Relaxed structures from a DFT study of an adlayer of N(CH3)2 on Mo(111)

They can include metastable forms and reference structures, such as a clean host or a free molecule. Learned potentials proposed many of the starting structures, and made any amorphous part.

A slab (C6H18Mo84N3), relaxed in rev-vdW-DF2 with the first 42 atoms held:
111
Lattice="11.7814 0 0 -5.8907 10.203 0 0 0 27.5" pbc="T T F"
Mo 9.257 0.486 6
Mo 1.683 1.943 6
Mo 5.891 3.401 6
Mo -1.683 4.859 6
Mo 2.525 6.316 6
Mo 6.732 7.774 6
Mo -0.841 9.231 6
Mo 6.732 0.972 6.909
Mo -0.841 2.429 6.909
Mo 3.366 3.887 6.909
Mo 7.574 5.344 6.909
Mo 0 6.802 6.909
Mo 4.208 8.26 6.909
Mo -3.366 9.717 6.909
Mo 0 0 7.818
Mo 4.208 1.458 7.818
Mo 8.415 2.915 7.818
Mo 0.842 4.373 7.818
Mo 5.049 5.83 7.818
Mo -2.525 7.288 7.818
Mo 1.683 8.745 7.818
Mo 9.257 0.486 8.727
Mo 1.683 1.943 8.727
Mo 5.891 3.401 8.727
Mo -1.683 4.859 8.727
Mo 2.525 6.316 8.727
Mo 6.732 7.774 8.727
Mo -0.841 9.231 8.727
Mo 6.732 0.972 9.636
Mo -0.841 2.429 9.636
Mo 3.366 3.887 9.636
Mo 7.574 5.344 9.636
Mo 0 6.802 9.636
Mo 4.208 8.26 9.636
Mo -3.366 9.717 9.636
Mo 0 0 10.545
Mo 4.208 1.458 10.545
Mo 8.415 2.915 10.545
Mo 0.842 4.373 10.545
Mo 5.049 5.83 10.545
Mo -2.525 7.288 10.545
Mo 1.683 8.745 10.545
Mo 9.252 0.493 11.468
Mo 1.69 1.946 11.467
Mo 5.894 3.398 11.472
Mo -1.685 4.858 11.466
Mo 2.526 6.317 11.463
Mo 6.731 7.769 11.467
Mo -0.845 9.231 11.469
Mo 6.723 0.982 12.356
Mo -0.842 2.435 12.381
Mo 3.385 3.883 12.357
Mo 7.576 5.332 12.354
Mo 0 6.792 12.388
Mo 4.198 8.244 12.386
Mo -3.364 9.714 12.371
Mo 4.215 1.473 13.324
Mo 8.399 2.917 13.322
Mo 0.859 4.367 13.299
Mo 5.052 5.811 13.312
Mo -2.538 7.265 13.304
Mo 1.664 8.763 13.3
Mo 5.876 10.198 13.296
Mo 9.232 0.495 14.216
Mo 1.7 1.96 14.214
Mo 2.518 6.296 14.221
Mo 6.713 7.744 14.216
Mo -0.849 9.235 14.22
Mo 5.881 3.395 14.264
Mo -1.715 4.851 14.256
Mo -0.819 2.439 15.017
Mo 0.008 6.793 15.028
Mo 4.164 8.234 15.02
Mo -3.386 9.709 15.001
Mo 6.72 0.961 15.104
Mo 3.365 3.91 15.11
Mo 7.544 5.339 15.102
Mo 5.89 10.197 15.722
Mo 4.135 1.366 15.819
Mo 8.507 2.904 15.793
Mo 0.825 4.363 15.814
Mo 5.071 5.891 15.848
Mo -2.488 7.336 15.763
Mo 1.668 8.733 15.804
N 6.999 0.164 17.158
N 2.535 4.025 17.151
N 6.792 5.554 17.172
H 2.358 1.908 17.298
H 7.362 7.592 17.346
H 8.995 0.837 17.439
H -0.954 9.878 17.355
H 6.332 3.511 17.487
H 2.849 6.096 17.472
C 2.658 2.784 17.918
C 7.383 6.655 17.938
C 5.783 0.059 17.968
C 8.07 0.682 18.022
C 6.813 4.354 18.014
C 2.937 5.141 18.017
H -3.351 6.415 18.239
H 3.695 2.656 18.306
H 7.86 4.075 18.281
H 5.52 1.04 18.421
H 3.984 5.012 18.375
H 7.768 1.636 18.504
H 1.985 2.768 18.8
H 0.01 9.543 18.806
H 2.417 10.176 18.841
H 2.298 5.202 18.922
H 6.823 6.857 18.875
H 6.282 4.519 18.975

A slab (C8H24Mo84N4), relaxed in rev-vdW-DF2 with the first 42 atoms held:
120
Lattice="11.7814 0 0 -5.8907 10.203 0 0 0 27.5" pbc="T T F"
Mo 9.257 0.486 6
Mo 1.683 1.943 6
Mo 5.891 3.401 6
Mo -1.683 4.859 6
Mo 2.525 6.316 6
Mo 6.732 7.774 6
Mo -0.841 9.231 6
Mo 6.732 0.972 6.909
Mo -0.841 2.429 6.909
Mo 3.366 3.887 6.909
Mo 7.574 5.344 6.909
Mo 0 6.802 6.909
Mo 4.208 8.26 6.909
Mo -3.366 9.717 6.909
Mo 0 0 7.818
Mo 4.208 1.458 7.818
Mo 8.415 2.915 7.818
Mo 0.842 4.373 7.818
Mo 5.049 5.83 7.818
Mo -2.525 7.288 7.818
Mo 1.683 8.745 7.818
Mo 9.257 0.486 8.727
Mo 1.683 1.943 8.727
Mo 5.891 3.401 8.727
Mo -1.683 4.859 8.727
Mo 2.525 6.316 8.727
Mo 6.732 7.774 8.727
Mo -0.841 9.231 8.727
Mo 6.732 0.972 9.636
Mo -0.841 2.429 9.636
Mo 3.366 3.887 9.636
Mo 7.574 5.344 9.636
Mo 0 6.802 9.636
Mo 4.208 8.26 9.636
Mo -3.366 9.717 9.636
Mo 0 0 10.545
Mo 4.208 1.458 10.545
Mo 8.415 2.915 10.545
Mo 0.842 4.373 10.545
Mo 5.049 5.83 10.545
Mo -2.525 7.288 10.545
Mo 1.683 8.745 10.545
Mo 9.252 0.48 11.467
Mo 1.679 1.947 11.471
Mo 5.891 3.4 11.466
Mo -1.675 4.857 11.471
Mo 2.52 6.313 11.472
Mo 6.729 7.773 11.46
Mo -0.842 9.233 11.469
Mo -0.841 2.429 12.347
Mo 4.203 8.245 12.347
Mo 6.731 0.964 12.368
Mo 3.354 3.88 12.35
Mo 7.571 5.349 12.383
Mo 0.011 6.796 12.356
Mo -3.385 9.716 12.392
Mo 11.742 0 13.312
Mo 4.187 1.466 13.313
Mo 8.432 2.917 13.308
Mo 0.839 4.373 13.336
Mo 5.027 5.819 13.304
Mo -2.509 7.292 13.303
Mo 1.692 8.72 13.323
Mo 9.259 0.466 14.204
Mo 1.658 1.952 14.23
Mo 5.88 3.413 14.208
Mo -1.671 4.856 14.217
Mo 2.522 6.305 14.237
Mo 6.706 7.778 14.207
Mo -0.852 9.222 14.21
Mo 6.729 0.973 15.006
Mo 7.566 5.378 15.02
Mo -3.431 9.704 15.037
Mo -0.826 2.408 15.095
Mo 3.372 3.883 15.103
Mo -0.014 6.807 15.103
Mo 4.248 8.22 15.1
Mo 4.222 1.373 15.756
Mo 8.316 2.917 15.757
Mo 0.831 4.372 15.811
Mo 5.084 5.757 15.84
Mo -2.546 7.306 15.802
Mo 1.606 8.825 15.806
Mo 11.688 0.009 15.893
N -0.548 1.75 17.192
N 3.936 4.46 17.185
N -0.873 6.958 17.165
N 4.729 8.743 17.175
H 9.129 1.515 17.407
H 5.416 2.95 17.39
H -1.263 4.894 17.391
H -0.281 8.988 17.401
H 2.863 9.742 17.395
H 1.517 2.104 17.488
H 2.36 5.848 17.463
H 6.599 7.816 17.513
C 3.496 8.977 17.915
C 10.007 1.91 17.969
C 4.628 3.447 17.989
C 2.939 5.105 18.044
C -0.956 5.76 18.005
C 5.613 7.903 17.99
C -0.395 8.061 18.003
C 0.574 2.128 18.059
H 5.201 6.87 18.133
H 2.92 8.038 18.062
H 9.829 2.973 18.239
H 3.914 2.686 18.378
H 0.424 3.14 18.495
H 2.247 4.359 18.487
H 0.018 5.549 18.5
H 0.57 7.802 18.491
H -1.705 5.878 18.816
H -1.112 8.304 18.815
H 10.039 1.344 18.923
H 0.668 1.429 18.916
H 5.129 3.897 18.873
H 3.413 5.63 18.901
H 3.676 9.398 18.927
H 5.736 8.324 19.009

A slab (C8H24Mo84N4), relaxed in rev-vdW-DF2 with the first 42 atoms held:
120
Lattice="11.7814 0 0 -5.8907 10.203 0 0 0 27.5" pbc="T T F"
Mo 9.257 0.486 6
Mo 1.683 1.943 6
Mo 5.891 3.401 6
Mo -1.683 4.859 6
Mo 2.525 6.316 6
Mo 6.732 7.774 6
Mo -0.841 9.231 6
Mo 6.732 0.972 6.909
Mo -0.841 2.429 6.909
Mo 3.366 3.887 6.909
Mo 7.574 5.344 6.909
Mo 0 6.802 6.909
Mo 4.208 8.26 6.909
Mo -3.366 9.717 6.909
Mo 0 0 7.818
Mo 4.208 1.458 7.818
Mo 8.415 2.915 7.818
Mo 0.842 4.373 7.818
Mo 5.049 5.83 7.818
Mo -2.525 7.288 7.818
Mo 1.683 8.745 7.818
Mo 9.257 0.486 8.727
Mo 1.683 1.943 8.727
Mo 5.891 3.401 8.727
Mo -1.683 4.859 8.727
Mo 2.525 6.316 8.727
Mo 6.732 7.774 8.727
Mo -0.841 9.231 8.727
Mo 6.732 0.972 9.636
Mo -0.841 2.429 9.636
Mo 3.366 3.887 9.636
Mo 7.574 5.344 9.636
Mo 0 6.802 9.636
Mo 4.208 8.26 9.636
Mo -3.366 9.717 9.636
Mo 0 0 10.545
Mo 4.208 1.458 10.545
Mo 8.415 2.915 10.545
Mo 0.842 4.373 10.545
Mo 5.049 5.83 10.545
Mo -2.525 7.288 10.545
Mo 1.683 8.745 10.545
Mo 9.261 0.488 11.467
Mo 1.689 1.94 11.472
Mo 5.889 3.397 11.468
Mo -1.68 4.858 11.463
Mo 2.52 6.312 11.468
Mo 6.728 7.776 11.467
Mo -0.844 9.236 11.472
Mo 6.739 0.971 12.348
Mo -0.826 2.426 12.353
Mo 3.367 3.864 12.353
Mo 7.573 5.332 12.37
Mo -0.008 6.792 12.387
Mo 4.203 8.258 12.363
Mo -3.363 9.734 12.364
Mo 0.011 0.017 13.32
Mo 4.212 1.448 13.332
Mo 8.429 2.896 13.3
Mo 0.847 4.35 13.312
Mo 5.026 5.802 13.303
Mo -2.548 7.308 13.304
Mo 1.662 8.761 13.307
Mo 9.259 0.511 14.219
Mo 5.871 3.374 14.214
Mo -1.688 4.841 14.204
Mo 2.498 6.292 14.206
Mo 6.713 7.783 14.181
Mo -0.859 9.248 14.229
Mo 1.682 1.933 14.256
Mo 7.567 5.335 15.008
Mo -0.047 6.77 15.025
Mo 4.183 8.249 14.993
Mo 6.749 1.006 15.092
Mo -0.847 2.454 15.112
Mo 3.346 3.849 15.107
Mo -3.353 9.727 15.123
Mo 5.078 5.882 15.749
Mo 1.721 8.649 15.749
Mo 8.454 2.973 15.835
Mo 0.871 4.432 15.846
Mo -2.603 7.244 15.796
Mo 5.827 10.119 15.803
Mo 4.289 1.416 15.887
H 6.318 8.434 17.115
N 6.1 1.237 17.19
N 10.172 2.66 17.178
N 2.58 4.053 17.18
N -3.358 8.777 17.157
H 9.936 0.561 17.427
H 6.026 3.346 17.414
H -1.184 4.728 17.393
H 3.164 6.084 17.377
H 2.076 2.018 17.471
H 0.437 9.342 17.498
H -1.35 8.944 17.729
C -4.653 8.764 17.821
C 6.421 2.461 17.932
C 6.552 0.108 18.002
C 10.258 1.455 18.004
C 2.566 2.846 18.013
C -1.162 3.797 17.992
C 3.159 5.145 17.967
H 7.529 2.595 18.062
H 7.64 0.167 18.204
C -2.343 9.106 18.157
H 3.599 2.541 18.301
H 4.194 4.901 18.3
H -4.882 9.75 18.287
H -0.489 1.307 18.382
H -0.139 3.625 18.392
H -2.416 10.163 18.498
H 7.08 8.011 18.636
H 9.605 1.516 18.901
H -1.821 3.957 18.872
H 2.57 5.35 18.886
H 6.037 0.061 18.985
H 6.016 2.428 18.966
H 2.025 3.014 18.969
H -2.446 8.461 19.054

A slab (C8H24Mo84N4), relaxed in rev-vdW-DF2 with the first 42 atoms held:
120
Lattice="11.7814 0 0 -5.8907 10.203 0 0 0 27.5" pbc="T T F"
Mo 9.257 0.486 6
Mo 1.683 1.943 6
Mo 5.891 3.401 6
Mo -1.683 4.859 6
Mo 2.525 6.316 6
Mo 6.732 7.774 6
Mo -0.841 9.231 6
Mo 6.732 0.972 6.909
Mo -0.841 2.429 6.909
Mo 3.366 3.887 6.909
Mo 7.574 5.344 6.909
Mo 0 6.802 6.909
Mo 4.208 8.26 6.909
Mo -3.366 9.717 6.909
Mo 0 0 7.818
Mo 4.208 1.458 7.818
Mo 8.415 2.915 7.818
Mo 0.842 4.373 7.818
Mo 5.049 5.83 7.818
Mo -2.525 7.288 7.818
Mo 1.683 8.745 7.818
Mo 9.257 0.486 8.727
Mo 1.683 1.943 8.727
Mo 5.891 3.401 8.727
Mo -1.683 4.859 8.727
Mo 2.525 6.316 8.727
Mo 6.732 7.774 8.727
Mo -0.841 9.231 8.727
Mo 6.732 0.972 9.636
Mo -0.841 2.429 9.636
Mo 3.366 3.887 9.636
Mo 7.574 5.344 9.636
Mo 0 6.802 9.636
Mo 4.208 8.26 9.636
Mo -3.366 9.717 9.636
Mo 0 0 10.545
Mo 4.208 1.458 10.545
Mo 8.415 2.915 10.545
Mo 0.842 4.373 10.545
Mo 5.049 5.83 10.545
Mo -2.525 7.288 10.545
Mo 1.683 8.745 10.545
Mo 9.254 0.483 11.468
Mo 1.682 1.95 11.472
Mo 5.89 3.404 11.466
Mo -1.678 4.857 11.473
Mo 2.517 6.311 11.472
Mo 6.728 7.773 11.459
Mo -0.84 9.23 11.469
Mo 4.206 8.258 12.343
Mo 6.732 0.964 12.368
Mo -0.845 2.437 12.353
Mo 3.357 3.884 12.353
Mo 7.564 5.347 12.394
Mo 0.01 6.792 12.36
Mo -3.376 9.71 12.381
Mo 11.754 0.011 13.299
Mo 4.188 1.465 13.311
Mo 8.425 2.922 13.313
Mo 0.844 4.369 13.342
Mo 5.016 5.826 13.315
Mo -2.511 7.277 13.303
Mo 1.694 8.72 13.319
Mo 9.256 0.466 14.213
Mo 1.66 1.951 14.228
Mo 5.878 3.415 14.206
Mo -1.678 4.857 14.226
Mo 2.518 6.301 14.227
Mo 6.705 7.773 14.202
Mo -0.842 9.218 14.21
Mo 6.724 0.966 14.997
Mo 7.522 5.375 15.039
Mo -3.397 9.686 15.015
Mo -0.85 2.413 15.096
Mo 3.405 3.872 15.119
Mo -0.015 6.804 15.117
Mo 4.258 8.254 15.083
Mo 0.011 0.026 15.83
Mo 4.233 1.374 15.756
Mo 8.329 2.915 15.756
Mo 0.814 4.372 15.816
Mo -2.559 7.296 15.799
Mo 1.615 8.819 15.8
Mo 4.993 5.841 15.898
N -0.605 1.642 17.179
N 4.004 4.361 17.203
N -0.904 6.962 17.179
N 4.491 7.62 17.172
H 9.112 1.171 17.352
H 5.747 3.164 17.366
H -1.26 4.886 17.408
H 2.402 7.364 17.351
H -0.354 9.001 17.44
H 1.407 2.2 17.491
H 6.561 7.851 17.535
H 2.172 5.372 17.562
C 3.238 7.905 17.857
H 3.022 9.003 17.893
C 9.939 1.595 17.96
C 4.881 3.467 17.971
C -0.989 5.764 18.023
C -0.502 8.082 18.039
C 5.599 8.122 17.99
C 0.46 2.139 18.054
C 2.923 4.755 18.101
H 5.562 9.238 18.108
H 4.329 2.553 18.303
H 9.654 2.608 18.324
H 0.205 3.135 18.475
H 2.423 3.873 18.541
H -0.028 5.579 18.551
H 0.426 7.843 18.6
H -1.769 5.872 18.807
H -1.282 8.315 18.794
H 10.041 0.956 18.864
H 0.623 1.462 18.92
H 5.252 3.963 18.893
H 3.297 5.368 18.948
H 3.229 7.564 18.914
H 5.556 7.711 19.021

A slab (C8H24Mo84N4), relaxed in rev-vdW-DF2 with the first 42 atoms held:
120
Lattice="11.7814 0 0 -5.8907 10.203 0 0 0 27.5" pbc="T T F"
Mo 9.257 0.486 6
Mo 1.683 1.943 6
Mo 5.891 3.401 6
Mo -1.683 4.859 6
Mo 2.525 6.316 6
Mo 6.732 7.774 6
Mo -0.841 9.231 6
Mo 6.732 0.972 6.909
Mo -0.841 2.429 6.909
Mo 3.366 3.887 6.909
Mo 7.574 5.344 6.909
Mo 0 6.802 6.909
Mo 4.208 8.26 6.909
Mo -3.366 9.717 6.909
Mo 0 0 7.818
Mo 4.208 1.458 7.818
Mo 8.415 2.915 7.818
Mo 0.842 4.373 7.818
Mo 5.049 5.83 7.818
Mo -2.525 7.288 7.818
Mo 1.683 8.745 7.818
Mo 9.257 0.486 8.727
Mo 1.683 1.943 8.727
Mo 5.891 3.401 8.727
Mo -1.683 4.859 8.727
Mo 2.525 6.316 8.727
Mo 6.732 7.774 8.727
Mo -0.841 9.231 8.727
Mo 6.732 0.972 9.636
Mo -0.841 2.429 9.636
Mo 3.366 3.887 9.636
Mo 7.574 5.344 9.636
Mo 0 6.802 9.636
Mo 4.208 8.26 9.636
Mo -3.366 9.717 9.636
Mo 0 0 10.545
Mo 4.208 1.458 10.545
Mo 8.415 2.915 10.545
Mo 0.842 4.373 10.545
Mo 5.049 5.83 10.545
Mo -2.525 7.288 10.545
Mo 1.683 8.745 10.545
Mo 9.261 0.488 11.467
Mo 1.689 1.94 11.472
Mo 5.89 3.397 11.468
Mo -1.68 4.858 11.463
Mo 2.52 6.313 11.468
Mo 6.728 7.776 11.467
Mo -0.845 9.236 11.472
Mo 6.739 0.971 12.347
Mo -0.826 2.426 12.353
Mo 3.367 3.864 12.354
Mo 7.573 5.332 12.37
Mo -0.008 6.792 12.387
Mo 4.203 8.258 12.363
Mo -3.363 9.734 12.365
Mo 0.011 0.017 13.32
Mo 4.212 1.448 13.332
Mo 8.429 2.896 13.3
Mo 0.847 4.35 13.312
Mo 5.026 5.802 13.303
Mo -2.548 7.308 13.304
Mo 1.662 8.761 13.307
Mo 9.259 0.511 14.219
Mo 5.871 3.374 14.214
Mo -1.687 4.84 14.204
Mo 2.499 6.292 14.206
Mo 6.713 7.783 14.181
Mo -0.859 9.247 14.229
Mo 1.682 1.932 14.256
Mo 7.567 5.335 15.008
Mo -0.047 6.769 15.025
Mo 4.183 8.249 14.993
Mo 6.749 1.007 15.092
Mo -0.847 2.454 15.112
Mo 3.347 3.849 15.106
Mo -3.353 9.726 15.123
Mo 5.079 5.882 15.749
Mo 1.721 8.648 15.749
Mo 8.454 2.972 15.835
Mo 0.872 4.431 15.846
Mo -2.604 7.243 15.796
Mo 5.825 10.12 15.804
Mo 4.289 1.416 15.887
H 6.316 8.437 17.113
N 6.099 1.235 17.19
N 10.172 2.659 17.178
N 2.581 4.051 17.179
N -3.36 8.774 17.158
H 9.937 0.559 17.424
H 6.024 3.343 17.422
H -1.186 4.726 17.396
H 3.161 6.083 17.38
H 2.083 2.014 17.466
H 0.43 9.338 17.49
H -1.352 8.911 17.733
C -4.656 8.77 17.82
C 6.421 2.456 17.936
C 6.551 0.102 17.997
C 10.259 1.453 18.002
C 2.569 2.843 18.01
C -1.162 3.795 17.993
C 3.158 5.143 17.968
H 7.53 2.591 18.063
H 7.639 0.158 18.197
C -2.343 9.094 18.158
H 3.603 2.541 18.299
H 4.194 4.9 18.299
H -4.884 9.759 18.28
H -0.488 1.305 18.381
H -0.136 3.624 18.389
H -2.398 10.155 18.492
H 7.073 8.021 18.639
H 9.605 1.512 18.899
H -1.817 3.952 18.875
H 2.57 5.344 18.888
H 6.037 0.053 18.98
H 6.018 2.419 18.97
H 2.025 3.005 18.965
H -2.459 8.456 19.058

A slab (C10H30Mo84N5), relaxed in rev-vdW-DF2 with the first 42 atoms held:
129
Lattice="11.7814 0 0 -5.8907 10.203 0 0 0 27.5" pbc="T T F"
Mo 9.257 0.486 6
Mo 1.683 1.943 6
Mo 5.891 3.401 6
Mo -1.683 4.859 6
Mo 2.525 6.316 6
Mo 6.732 7.774 6
Mo -0.841 9.231 6
Mo 6.732 0.972 6.909
Mo -0.841 2.429 6.909
Mo 3.366 3.887 6.909
Mo 7.574 5.344 6.909
Mo 0 6.802 6.909
Mo 4.208 8.26 6.909
Mo -3.366 9.717 6.909
Mo 0 0 7.818
Mo 4.208 1.458 7.818
Mo 8.415 2.915 7.818
Mo 0.842 4.373 7.818
Mo 5.049 5.83 7.818
Mo -2.525 7.288 7.818
Mo 1.683 8.745 7.818
Mo 9.257 0.486 8.727
Mo 1.683 1.943 8.727
Mo 5.891 3.401 8.727
Mo -1.683 4.859 8.727
Mo 2.525 6.316 8.727
Mo 6.732 7.774 8.727
Mo -0.841 9.231 8.727
Mo 6.732 0.972 9.636
Mo -0.841 2.429 9.636
Mo 3.366 3.887 9.636
Mo 7.574 5.344 9.636
Mo 0 6.802 9.636
Mo 4.208 8.26 9.636
Mo -3.366 9.717 9.636
Mo 0 0 10.545
Mo 4.208 1.458 10.545
Mo 8.415 2.915 10.545
Mo 0.842 4.373 10.545
Mo 5.049 5.83 10.545
Mo -2.525 7.288 10.545
Mo 1.683 8.745 10.545
Mo 9.269 0.491 11.463
Mo 1.684 1.944 11.472
Mo 5.894 3.397 11.469
Mo -1.679 4.864 11.47
Mo 2.531 6.307 11.462
Mo 6.727 7.77 11.476
Mo -0.858 9.232 11.462
Mo -3.382 9.719 12.348
Mo 6.737 0.968 12.368
Mo -0.824 2.43 12.353
Mo 3.37 3.887 12.352
Mo 7.581 5.339 12.36
Mo -0.009 6.789 12.381
Mo 4.21 8.249 12.379
Mo 1.671 8.734 13.226
Mo -0.004 0.01 13.32
Mo 4.192 1.459 13.311
Mo 8.433 2.919 13.302
Mo 0.853 4.368 13.315
Mo 5.055 5.81 13.316
Mo -2.556 7.282 13.327
Mo 9.258 0.47 14.189
Mo 1.67 1.946 14.233
Mo 5.876 3.399 14.189
Mo -1.704 4.842 14.222
Mo 2.505 6.34 14.209
Mo 6.719 7.757 14.222
Mo -0.842 9.21 14.18
Mo 6.751 0.942 15.001
Mo -0.034 6.807 15.039
Mo 4.175 8.232 15.041
Mo -0.845 2.46 15.092
Mo 3.366 3.896 15.09
Mo 7.565 5.303 15.109
Mo -3.387 9.715 15.071
Mo 4.282 1.428 15.757
Mo 8.429 2.839 15.819
Mo 0.875 4.444 15.83
Mo 5.076 5.839 15.848
Mo -2.519 7.352 15.841
Mo 5.816 10.119 15.807
Mo 1.639 8.773 15.901
N 10.16 2.547 17.155
N 2.593 4.105 17.163
N 6.739 5.182 17.171
N -2.976 9.122 17.162
H 10.028 0.424 17.307
H 6.049 3.18 17.295
H 2.107 2.072 17.444
H 3.235 6.123 17.353
H -0.887 9.451 17.357
H -1.445 4.628 17.507
H -5.078 8.917 17.529
H 7.535 7.078 17.558
C 10.426 1.305 17.873
C 6.63 3.907 17.883
C 3.205 5.179 17.945
N 1.492 9.082 17.881
C -1.816 9.566 17.938
H 7.556 0.964 18.039
C 2.57 2.905 18
C -1.237 3.672 18.014
C -4.148 9.306 18.015
H -0.267 1.193 18.084
H 7.641 3.473 18.105
C 7.354 6.136 18.09
H 1.169 7.011 18.112
H 1.61 0.169 18.286
H 3.971 0.424 18.269
H 3.6 2.614 18.309
H -0.152 3.635 18.272
H 4.223 4.897 18.284
H 8.317 5.756 18.491
C 7.366 0.086 18.675
C 1.292 7.915 18.726
H 9.923 1.269 18.861
H 2 3.069 18.941
H 6.154 4.032 18.879
H 2.627 5.406 18.864
H -1.713 8.973 18.871
H -1.783 3.649 18.982
H 6.696 6.359 18.958
H -4.062 8.748 18.972
H 6.382 0.23 19.174
H 0.377 8.023 19.345
H 2.148 7.766 19.418
H 8.128 0.05 19.482

A slab (C10H30Mo84N5), relaxed in rev-vdW-DF2 with the first 42 atoms held:
129
Lattice="11.7814 0 0 -5.8907 10.203 0 0 0 27.5" pbc="T T F"
Mo 9.257 0.486 6
Mo 1.683 1.943 6
Mo 5.891 3.401 6
Mo -1.683 4.859 6
Mo 2.525 6.316 6
Mo 6.732 7.774 6
Mo -0.841 9.231 6
Mo 6.732 0.972 6.909
Mo -0.841 2.429 6.909
Mo 3.366 3.887 6.909
Mo 7.574 5.344 6.909
Mo 0 6.802 6.909
Mo 4.208 8.26 6.909
Mo -3.366 9.717 6.909
Mo 0 0 7.818
Mo 4.208 1.458 7.818
Mo 8.415 2.915 7.818
Mo 0.842 4.373 7.818
Mo 5.049 5.83 7.818
Mo -2.525 7.288 7.818
Mo 1.683 8.745 7.818
Mo 9.257 0.486 8.727
Mo 1.683 1.943 8.727
Mo 5.891 3.401 8.727
Mo -1.683 4.859 8.727
Mo 2.525 6.316 8.727
Mo 6.732 7.774 8.727
Mo -0.841 9.231 8.727
Mo 6.732 0.972 9.636
Mo -0.841 2.429 9.636
Mo 3.366 3.887 9.636
Mo 7.574 5.344 9.636
Mo 0 6.802 9.636
Mo 4.208 8.26 9.636
Mo -3.366 9.717 9.636
Mo 0 0 10.545
Mo 4.208 1.458 10.545
Mo 8.415 2.915 10.545
Mo 0.842 4.373 10.545
Mo 5.049 5.83 10.545
Mo -2.525 7.288 10.545
Mo 1.683 8.745 10.545
Mo 9.264 0.494 11.462
Mo 1.685 1.939 11.47
Mo 5.89 3.401 11.472
Mo -1.678 4.862 11.467
Mo 2.528 6.308 11.465
Mo 6.727 7.769 11.47
Mo -0.853 9.236 11.467
Mo -0.83 2.425 12.344
Mo 6.742 0.976 12.387
Mo 3.368 3.88 12.352
Mo 7.572 5.343 12.351
Mo -0.008 6.789 12.383
Mo 4.205 8.255 12.366
Mo -3.376 9.72 12.35
Mo 1.667 8.736 13.244
Mo 0.006 0.004 13.313
Mo 4.202 1.453 13.321
Mo 8.429 2.929 13.309
Mo 0.847 4.355 13.31
Mo 5.045 5.815 13.32
Mo -2.55 7.284 13.309
Mo 9.26 0.472 14.188
Mo 1.672 1.928 14.227
Mo 5.884 3.401 14.217
Mo -1.7 4.833 14.2
Mo 2.494 6.329 14.212
Mo 6.736 7.762 14.211
Mo -0.844 9.215 14.19
Mo 6.777 0.977 15.03
Mo -0.032 6.785 15.04
Mo 4.173 8.25 15.018
Mo -0.855 2.42 15.079
Mo 3.354 3.881 15.082
Mo 7.562 5.314 15.096
Mo -3.375 9.699 15.091
Mo 4.276 1.438 15.771
Mo 0.873 4.404 15.834
Mo 5.008 5.916 15.779
Mo -2.504 7.317 15.83
Mo 5.817 10.087 15.811
Mo 8.468 2.945 15.887
Mo 1.631 8.804 15.896
N 10.238 2.459 17.156
N 2.596 4.012 17.166
N 7.757 4.599 17.175
N -3.057 8.978 17.172
H 9.791 0.377 17.282
H 2.312 1.921 17.335
H 5.896 3.635 17.448
H -2.243 5.749 17.407
H 6.651 8.548 17.419
H -1.02 9.507 17.438
H -0.782 4.422 17.467
H 3.087 6.054 17.479
C 10.344 1.17 17.83
N 1.486 9.34 17.823
C 2.721 2.768 17.923
H -0.358 0.887 17.961
H 7.378 1.229 17.958
C -0.826 3.431 17.976
C 6.586 4.294 17.999
C 3.009 5.107 18.047
C 8.592 5.508 17.954
H 1.367 7.245 18.037
C -4.267 8.963 17.989
C -1.957 9.449 18.018
H 3.788 2.569 18.19
H 0.198 3.076 18.198
H 8.037 6.432 18.201
H 6.052 5.233 18.285
H -4.501 9.979 18.369
H 3.704 0.236 18.47
H 3.977 4.888 18.537
C 7.231 0.343 18.6
C 1.415 8.153 18.663
H 9.941 1.194 18.863
H 2.176 2.803 18.893
H -2.867 5.067 18.921
H 2.273 5.269 18.863
H -4.159 8.321 18.891
H -1.785 8.755 18.869
H -1.318 3.604 18.956
H 6.876 3.799 18.95
H 6.219 0.419 19.053
H 2.296 8.069 19.334
H 0.501 8.156 19.292
H 7.958 0.38 19.438
